Relaxed structures from a DFT study of the reaction GaCH3(g) → GaCH3* (adsorption of a growth species) on H-covered AlN(0001)

They can include metastable forms and reference structures, such as a clean host or a free molecule. Learned potentials proposed many of the starting structures, and made any amorphous part.

A slab (Al48B3CF9GaH21N48), relaxed in r2SCAN+rVV10 with the first 45 atoms held:
131
Lattice="10.7519 0 0 -5.3759 9.3114 0 0 0 27.5" pbc="T T F"
F 3.006 1.156 6
F 8.248 2.026 6
F -0.502 3.026 6
F -2.37 4.259 6
F 2.872 5.129 6
F 4.874 6.13 6
F 3.006 7.363 6
F -2.504 8.233 6
F -0.502 9.234 6
B 3.584 0 6.457
B -1.792 3.104 6.457
B 3.584 6.208 6.457
H 8.96 0 6.987
H 0.896 1.552 6.987
H 6.272 1.552 6.987
H 3.584 3.104 6.987
H 0.896 4.656 6.987
H 6.272 4.656 6.987
H -1.792 6.208 6.987
H -4.48 7.76 6.987
H 0.896 7.76 6.987
N 3.584 0 7.997
N 8.96 0 7.997
N 0.896 1.552 7.997
N 6.272 1.552 7.997
N -1.792 3.104 7.997
N 3.584 3.104 7.997
N 0.896 4.656 7.997
N 6.272 4.656 7.997
N -1.792 6.208 7.997
N 3.584 6.208 7.997
N -4.48 7.76 7.997
N 0.896 7.76 7.997
Al 1.792 0 8.585
Al 7.168 0 8.585
Al -0.896 1.552 8.585
Al 4.48 1.552 8.585
Al 1.792 3.104 8.585
Al 7.168 3.104 8.585
Al -0.896 4.656 8.585
Al 4.48 4.656 8.585
Al -3.584 6.208 8.585
Al 1.792 6.208 8.585
Al -0.896 7.76 8.585
Al 4.48 7.76 8.585
N 7.165 0 10.462
N 9.856 1.549 10.475
N 4.485 1.56 10.465
N 1.794 3.104 10.458
N 7.161 3.103 10.476
N -0.894 4.662 10.476
N 4.481 4.65 10.478
N -3.582 6.208 10.459
N 1.786 6.208 10.477
N -0.89 7.753 10.465
N 4.48 7.762 10.475
N -3.589 9.31 10.467
Al 3.592 0 11.074
Al 8.955 -0.001 11.085
Al 6.266 1.55 11.097
Al 0.9 1.552 11.084
Al -1.795 3.108 11.085
Al 3.584 3.096 11.098
Al 0.898 4.652 11.09
Al 6.272 4.658 11.088
Al -1.79 6.216 11.095
Al 3.581 6.205 11.089
Al -4.477 7.759 11.085
Al 0.891 7.761 11.099
N 3.599 0.001 12.95
N 6.268 1.545 12.973
N 0.901 1.554 12.953
N -1.797 3.112 12.997
N 3.579 3.09 12.974
N 0.901 4.645 12.966
N 6.273 4.664 12.962
N -1.794 6.222 12.97
N 3.58 6.205 13.005
N -4.476 7.756 12.957
N 0.893 7.764 12.975
N 3.579 9.31 12.961
Al -0.88 1.535 13.545
Al 1.813 0.001 13.557
Al 7.165 -0.001 13.619
Al 4.478 1.54 13.624
Al 1.792 3.091 13.623
Al 7.129 3.104 13.57
Al 4.491 4.62 13.571
Al -0.882 4.692 13.566
Al -3.58 6.212 13.611
Al 1.755 6.206 13.577
Al -0.898 7.772 13.624
Al 4.496 7.78 13.554
N 9.844 1.555 15.437
N -3.57 9.305 15.401
N 4.494 1.55 15.494
N 1.779 3.07 15.497
N 7.149 3.124 15.463
N 4.483 4.64 15.46
N -0.89 4.672 15.454
N -3.591 6.226 15.483
N 1.778 6.186 15.472
N -0.881 7.761 15.493
N 4.481 7.764 15.466
N 1.814 9.31 15.489
Al -1.802 3.122 15.699
Al 3.577 6.192 15.72
Al 3.581 0 16.139
Al 8.961 0.011 16.109
Al 0.903 1.504 16.118
Al -4.454 7.79 16.058
Al 6.276 1.546 16.172
Al 3.578 3.08 16.177
Al 0.894 4.621 16.173
Al 6.27 4.682 16.17
Al -1.793 6.227 16.172
Al 0.9 7.765 16.176
H 3.383 0.001 17.724
H 9.267 0.021 17.739
H -4.598 8.012 17.709
H 6.428 1.582 17.75
H 3.557 3.173 17.757
H 0.836 4.581 17.756
H 6.219 4.726 17.752
H -1.819 6.137 17.752
H 1.041 7.734 17.755
Ga 0.395 0.427 18.324
C 0.239 0.068 20.229
H 5.076 8.453 20.415
H -0.283 0.891 20.719
H -4.135 9.3 20.653

A slab (Al48B3CF9GaH21N48), relaxed in r2SCAN+rVV10 with the first 45 atoms held:
131
Lattice="10.7519 0 0 -5.3759 9.3114 0 0 0 27.5" pbc="T T F"
F 3.006 1.156 6
F 8.248 2.026 6
F -0.502 3.026 6
F -2.37 4.259 6
F 2.872 5.129 6
F 4.874 6.13 6
F 3.006 7.363 6
F -2.504 8.233 6
F -0.502 9.234 6
B 3.584 0 6.457
B -1.792 3.104 6.457
B 3.584 6.208 6.457
H 8.96 0 6.987
H 0.896 1.552 6.987
H 6.272 1.552 6.987
H 3.584 3.104 6.987
H 0.896 4.656 6.987
H 6.272 4.656 6.987
H -1.792 6.208 6.987
H -4.48 7.76 6.987
H 0.896 7.76 6.987
N 3.584 0 7.997
N 8.96 0 7.997
N 0.896 1.552 7.997
N 6.272 1.552 7.997
N -1.792 3.104 7.997
N 3.584 3.104 7.997
N 0.896 4.656 7.997
N 6.272 4.656 7.997
N -1.792 6.208 7.997
N 3.584 6.208 7.997
N -4.48 7.76 7.997
N 0.896 7.76 7.997
Al 1.792 0 8.585
Al 7.168 0 8.585
Al -0.896 1.552 8.585
Al 4.48 1.552 8.585
Al 1.792 3.104 8.585
Al 7.168 3.104 8.585
Al -0.896 4.656 8.585
Al 4.48 4.656 8.585
Al -3.584 6.208 8.585
Al 1.792 6.208 8.585
Al -0.896 7.76 8.585
Al 4.48 7.76 8.585
N 7.167 0 10.461
N 9.855 1.548 10.474
N 4.486 1.554 10.464
N 1.792 3.102 10.46
N 7.162 3.103 10.478
N -0.899 4.661 10.474
N 4.484 4.654 10.473
N -3.583 6.208 10.462
N 1.789 6.213 10.474
N -0.892 7.753 10.468
N 4.483 7.764 10.478
N -3.589 9.307 10.465
Al 8.955 0 11.091
Al 0.896 1.54 11.081
Al 6.269 1.549 11.098
Al -1.793 3.104 11.09
Al 3.593 3.098 11.08
Al 0.893 4.661 11.073
Al 6.275 4.659 11.092
Al -1.792 6.216 11.1
Al 3.585 6.208 11.09
Al -4.475 7.76 11.097
Al 0.89 7.764 11.099
Al -1.79 9.309 11.082
N 0.898 1.537 12.949
N 3.592 3.095 12.947
N 0.892 4.663 12.941
N 8.954 0.001 12.968
N 6.269 1.545 12.971
N -1.791 3.104 13.008
N 6.274 4.66 12.968
N -1.795 6.218 12.976
N 3.584 6.206 13.007
N -4.472 7.758 12.971
N 0.889 7.768 12.975
N -1.79 9.31 12.965
Al 1.794 3.1 13.527
Al 7.163 0.001 13.627
Al -0.877 1.525 13.568
Al 4.477 1.542 13.608
Al 7.134 3.1 13.577
Al 4.493 4.622 13.571
Al -0.883 4.688 13.567
Al -3.582 6.211 13.627
Al 1.759 6.214 13.564
Al -0.902 7.771 13.631
Al 4.5 7.787 13.575
Al -3.571 9.305 13.605
N 1.781 3.103 15.359
N 1.785 0.004 15.477
N 7.169 0 15.488
N -0.88 1.546 15.478
N 4.482 1.564 15.475
N 7.163 3.111 15.471
N 4.477 4.635 15.476
N -0.873 4.662 15.474
N 1.778 6.191 15.467
N 7.167 6.206 15.488
N -0.897 7.763 15.5
N 4.477 7.769 15.469
Al -1.792 3.108 15.732
Al 3.584 6.207 15.725
Al 0.934 1.57 16.046
Al 3.547 3.078 16.105
Al 0.926 4.613 16.071
Al 3.584 0.012 16.167
Al 6.263 1.543 16.17
Al 6.28 4.671 16.178
Al -1.799 6.224 16.181
Al -4.469 7.76 16.172
Al 0.888 7.772 16.178
Al 3.564 9.309 16.179
H 1.069 1.827 17.693
H 1.105 4.374 17.705
H 3.534 0.094 17.757
H 9.025 0.051 17.759
H 6.287 1.609 17.753
H 6.191 4.624 17.759
H -1.757 6.078 17.76
H 0.996 7.652 17.756
H 6.209 7.768 17.753
Ga 2.419 2.979 18.339
C 1.975 2.924 20.233
H 0.962 3.279 20.412
H 2.057 1.893 20.581
H 2.676 3.541 20.796

A slab (Al48B3CF9GaH21N48), relaxed in r2SCAN+rVV10 with the first 45 atoms held:
131
Lattice="10.7519 0 0 -5.3759 9.3114 0 0 0 27.5" pbc="T T F"
F 3.006 1.156 6
F 8.248 2.026 6
F -0.502 3.026 6
F -2.37 4.259 6
F 2.872 5.129 6
F 4.874 6.13 6
F 3.006 7.363 6
F -2.504 8.233 6
F -0.502 9.234 6
B 3.584 0 6.457
B -1.792 3.104 6.457
B 3.584 6.208 6.457
H 8.96 0 6.987
H 0.896 1.552 6.987
H 6.272 1.552 6.987
H 3.584 3.104 6.987
H 0.896 4.656 6.987
H 6.272 4.656 6.987
H -1.792 6.208 6.987
H -4.48 7.76 6.987
H 0.896 7.76 6.987
N 3.584 0 7.997
N 8.96 0 7.997
N 0.896 1.552 7.997
N 6.272 1.552 7.997
N -1.792 3.104 7.997
N 3.584 3.104 7.997
N 0.896 4.656 7.997
N 6.272 4.656 7.997
N -1.792 6.208 7.997
N 3.584 6.208 7.997
N -4.48 7.76 7.997
N 0.896 7.76 7.997
Al 1.792 0 8.585
Al 7.168 0 8.585
Al -0.896 1.552 8.585
Al 4.48 1.552 8.585
Al 1.792 3.104 8.585
Al 7.168 3.104 8.585
Al -0.896 4.656 8.585
Al 4.48 4.656 8.585
Al -3.584 6.208 8.585
Al 1.792 6.208 8.585
Al -0.896 7.76 8.585
Al 4.48 7.76 8.585
N 7.17 0.002 10.461
N 9.856 1.547 10.478
N 4.483 1.554 10.475
N 1.792 3.103 10.459
N 7.165 3.102 10.476
N 4.486 4.649 10.465
N -0.896 4.659 10.475
N -3.583 6.21 10.461
N 1.783 6.209 10.465
N -0.896 7.756 10.476
N 4.485 7.769 10.464
N -3.588 9.309 10.478
Al 3.583 0 11.094
Al 0.895 1.55 11.086
Al 6.273 1.551 11.093
Al -1.792 3.103 11.094
Al 3.586 3.106 11.084
Al 0.896 4.658 11.084
Al 6.274 4.657 11.087
Al -1.794 6.208 11.093
Al 3.587 6.212 11.067
Al 0.897 7.762 11.087
Al 6.265 7.757 11.1
Al 3.585 9.304 11.099
N 3.587 6.213 12.942
N 3.583 0.002 13.013
N 0.896 1.552 12.96
N 6.271 1.551 12.971
N -1.79 3.104 13.013
N 3.582 3.107 12.956
N 0.9 4.655 12.956
N 6.279 4.662 12.956
N -1.792 6.207 12.971
N 0.898 7.769 12.956
N 6.261 7.751 12.977
N 3.582 9.298 12.977
Al 9.869 1.517 13.577
Al 4.49 1.584 13.578
Al 1.793 3.105 13.584
Al 7.136 3.109 13.579
Al -0.873 4.681 13.578
Al 4.483 4.668 13.563
Al 1.801 6.217 13.563
Al 7.166 6.207 13.618
Al -0.875 7.735 13.579
Al 4.47 7.743 13.629
Al -3.621 9.305 13.577
Al 1.793 9.31 13.618
N 1.794 3.108 15.447
N 4.499 4.649 15.41
N 1.776 6.221 15.41
N 1.771 0.002 15.471
N 7.16 0.005 15.478
N -0.884 1.534 15.471
N 4.469 1.574 15.494
N 7.163 3.101 15.478
N -0.871 4.658 15.494
N -3.576 6.203 15.478
N 4.466 7.735 15.512
N -0.896 7.753 15.478
Al 3.572 -0.001 15.735
Al -1.787 3.093 15.735
Al 3.575 3.157 16.078
Al 0.946 4.675 16.077
Al 6.258 4.672 16.14
Al 3.559 6.165 16.109
Al 0.917 7.755 16.14
Al 6.282 1.536 16.18
Al 0.907 1.571 16.156
Al -1.811 6.208 16.18
Al 6.262 7.736 16.178
Al 3.568 9.291 16.178
H 0.946 1.638 17.742
H 3.469 3.359 17.721
H 6.165 4.635 17.729
H 1.174 4.684 17.721
H 0.932 7.655 17.729
H 8.948 0.065 17.76
H 6.214 1.561 17.762
H -1.755 6.163 17.762
H -4.418 7.782 17.76
Ga 2.97 5.15 18.321
C 2.763 4.802 20.222
H 2.244 3.861 20.392
H 3.747 4.759 20.691
H 2.194 5.613 20.677

A slab (Al48B3CF9GaH21N48), relaxed in r2SCAN+rVV10 with the first 45 atoms held:
131
Lattice="10.7519 0 0 -5.3759 9.3114 0 0 0 27.5" pbc="T T F"
F 3.006 1.156 6
F 8.248 2.026 6
F -0.502 3.026 6
F -2.37 4.259 6
F 2.872 5.129 6
F 4.874 6.13 6
F 3.006 7.363 6
F -2.504 8.233 6
F -0.502 9.234 6
B 3.584 0 6.457
B -1.792 3.104 6.457
B 3.584 6.208 6.457
H 8.96 0 6.987
H 0.896 1.552 6.987
H 6.272 1.552 6.987
H 3.584 3.104 6.987
H 0.896 4.656 6.987
H 6.272 4.656 6.987
H -1.792 6.208 6.987
H -4.48 7.76 6.987
H 0.896 7.76 6.987
N 3.584 0 7.997
N 8.96 0 7.997
N 0.896 1.552 7.997
N 6.272 1.552 7.997
N -1.792 3.104 7.997
N 3.584 3.104 7.997
N 0.896 4.656 7.997
N 6.272 4.656 7.997
N -1.792 6.208 7.997
N 3.584 6.208 7.997
N -4.48 7.76 7.997
N 0.896 7.76 7.997
Al 1.792 0 8.585
Al 7.168 0 8.585
Al -0.896 1.552 8.585
Al 4.48 1.552 8.585
Al 1.792 3.104 8.585
Al 7.168 3.104 8.585
Al -0.896 4.656 8.585
Al 4.48 4.656 8.585
Al -3.584 6.208 8.585
Al 1.792 6.208 8.585
Al -0.896 7.76 8.585
Al 4.48 7.76 8.585
N 1.788 0 10.478
N 7.168 -0.001 10.464
N -0.895 1.548 10.477
N 4.484 1.552 10.474
N 1.789 3.105 10.458
N 7.166 3.1 10.474
N 4.484 4.649 10.467
N -0.894 4.659 10.478
N -3.583 6.211 10.458
N 1.781 6.209 10.463
N -0.893 7.756 10.477
N 4.484 7.77 10.463
Al 6.273 1.55 11.093
Al 0.895 1.553 11.09
Al -1.791 3.102 11.093
Al 3.581 3.101 11.08
Al 0.9 4.661 11.093
Al 6.276 4.657 11.08
Al -1.792 6.209 11.09
Al 3.58 6.215 11.065
Al 0.899 7.757 11.098
Al 6.266 7.759 11.093
Al -1.791 9.31 11.093
Al 3.584 9.308 11.098
N 3.574 3.098 12.947
N 6.282 4.661 12.947
N 3.578 6.218 12.939
N 0.896 1.555 12.966
N 6.272 1.552 12.973
N -1.792 3.102 13.012
N 0.905 4.66 12.967
N -1.795 6.209 12.966
N 0.903 7.759 12.974
N 6.263 7.753 12.968
N -1.791 9.31 13.012
N 3.581 9.305 12.973
Al 4.474 4.665 13.521
Al 9.87 1.52 13.583
Al 4.49 1.581 13.576
Al 1.791 3.108 13.604
Al 7.138 3.11 13.576
Al -0.873 4.683 13.575
Al 1.805 6.21 13.612
Al 7.165 6.211 13.604
Al -0.875 7.731 13.583
Al 4.471 7.749 13.612
Al -3.619 9.305 13.575
Al 1.793 9.309 13.622
N 4.488 4.642 15.352
N 7.162 0.01 15.481
N -0.882 1.545 15.48
N 4.475 1.566 15.491
N 1.801 3.107 15.471
N 7.158 3.115 15.491
N -0.884 4.668 15.467
N 1.8 6.211 15.483
N 7.16 6.201 15.471
N -0.897 7.743 15.48
N 4.473 7.755 15.483
N -3.601 9.307 15.467
Al -1.781 3.107 15.736
Al -1.8 9.304 15.736
Al 3.586 3.156 16.059
Al 6.226 4.68 16.058
Al 3.6 6.18 16.102
Al 6.282 1.534 16.185
Al 0.917 1.568 16.17
Al 0.919 4.662 16.166
Al -1.816 6.198 16.17
Al 6.255 7.743 16.166
Al 0.916 7.761 16.172
Al 3.572 9.295 16.172
H 3.714 3.415 17.696
H 5.939 4.699 17.696
H 8.96 0.032 17.755
H 0.989 1.559 17.753
H 6.238 1.611 17.767
H 0.895 4.616 17.753
H -1.844 6.13 17.753
H -4.446 7.739 17.753
H 0.868 7.775 17.756
Ga 4.169 5.201 18.33
C 4.404 4.804 20.22
H 4.91 3.85 20.36
H 3.428 4.767 20.705
H 4.995 5.595 20.682

A slab (Al48B3CF9GaH21N48), relaxed in r2SCAN+rVV10 with the first 45 atoms held:
131
Lattice="10.7519 0 0 -5.3759 9.3114 0 0 0 27.5" pbc="T T F"
F 3.006 1.156 6
F 8.248 2.026 6
F -0.502 3.026 6
F -2.37 4.259 6
F 2.872 5.129 6
F 4.874 6.13 6
F 3.006 7.363 6
F -2.504 8.233 6
F -0.502 9.234 6
B 3.584 0 6.457
B -1.792 3.104 6.457
B 3.584 6.208 6.457
H 8.96 0 6.987
H 0.896 1.552 6.987
H 6.272 1.552 6.987
H 3.584 3.104 6.987
H 0.896 4.656 6.987
H 6.272 4.656 6.987
H -1.792 6.208 6.987
H -4.48 7.76 6.987
H 0.896 7.76 6.987
N 3.584 0 7.997
N 8.96 0 7.997
N 0.896 1.552 7.997
N 6.272 1.552 7.997
N -1.792 3.104 7.997
N 3.584 3.104 7.997
N 0.896 4.656 7.997
N 6.272 4.656 7.997
N -1.792 6.208 7.997
N 3.584 6.208 7.997
N -4.48 7.76 7.997
N 0.896 7.76 7.997
Al 1.792 0 8.585
Al 7.168 0 8.585
Al -0.896 1.552 8.585
Al 4.48 1.552 8.585
Al 1.792 3.104 8.585
Al 7.168 3.104 8.585
Al -0.896 4.656 8.585
Al 4.48 4.656 8.585
Al -3.584 6.208 8.585
Al 1.792 6.208 8.585
Al -0.896 7.76 8.585
Al 4.48 7.76 8.585
N 7.17 0.002 10.458
N -0.894 1.549 10.478
N 4.482 1.555 10.478
N 1.794 3.101 10.458
N 7.164 3.105 10.477
N 4.487 4.647 10.463
N -0.898 4.659 10.474
N -3.585 6.208 10.464
N 1.784 6.207 10.467
N -0.898 7.756 10.474
N 4.486 7.768 10.463
N -3.588 9.31 10.477
Al 3.582 0 11.093
Al 0.897 1.552 11.09
Al 6.273 1.552 11.09
Al 3.586 3.11 11.093
Al 8.958 3.104 11.093
Al 0.895 4.652 11.08
Al 6.268 4.657 11.098
Al -1.795 6.208 11.093
Al 3.593 6.208 11.065
Al 0.895 7.763 11.08
Al 6.268 7.758 11.098
Al 3.587 9.306 11.093
N 0.896 4.645 12.947
N 3.596 6.208 12.939
N 0.896 7.771 12.947
N 3.582 0 13.012
N 0.899 1.554 12.966
N 6.274 1.55 12.966
N 3.583 3.114 12.967
N 8.958 3.104 13.012
N 6.268 4.662 12.974
N -1.792 6.208 12.973
N 6.268 7.754 12.974
N 3.583 9.301 12.968
Al 1.803 6.208 13.521
Al 9.868 1.519 13.575
Al 4.492 1.585 13.575
Al 1.796 3.105 13.604
Al 7.133 3.108 13.583
Al -0.876 4.679 13.575
Al 4.475 4.669 13.612
Al 7.165 6.208 13.622
Al -0.876 7.736 13.576
Al 4.475 7.747 13.612
Al -3.619 9.307 13.583
Al 1.796 9.31 13.604
N 1.776 6.208 15.352
N 1.779 0.009 15.48
N 9.86 1.535 15.467
N 4.484 1.569 15.467
N 1.79 3.114 15.471
N 7.155 3.095 15.48
N -0.881 4.659 15.491
N 4.479 4.664 15.483
N -3.572 6.208 15.481
N -0.881 7.756 15.491
N 4.479 7.751 15.483
N 1.79 9.302 15.471
Al 3.581 0.011 15.736
Al 8.957 3.093 15.736
Al 0.94 4.684 16.058
Al 3.552 6.208 16.102
Al 0.94 7.732 16.059
Al 6.275 1.526 16.17
Al 0.899 1.578 16.17
Al 3.578 3.127 16.166
Al 6.264 4.674 16.172
Al -1.813 6.208 16.185
Al 6.264 7.741 16.172
Al 3.578 9.288 16.166
H 1.1 4.923 17.695
H 1.1 7.492 17.696
H 8.925 0.02 17.753
H 6.231 1.468 17.753
H 0.855 1.636 17.753
H 3.549 3.083 17.753
H 6.3 4.639 17.755
H -1.723 6.208 17.767
H -4.451 7.776 17.755
Ga 2.419 6.206 18.33
C 1.954 6.203 20.22
H 0.874 6.222 20.356
H 2.359 5.305 20.687
H 2.393 7.077 20.701
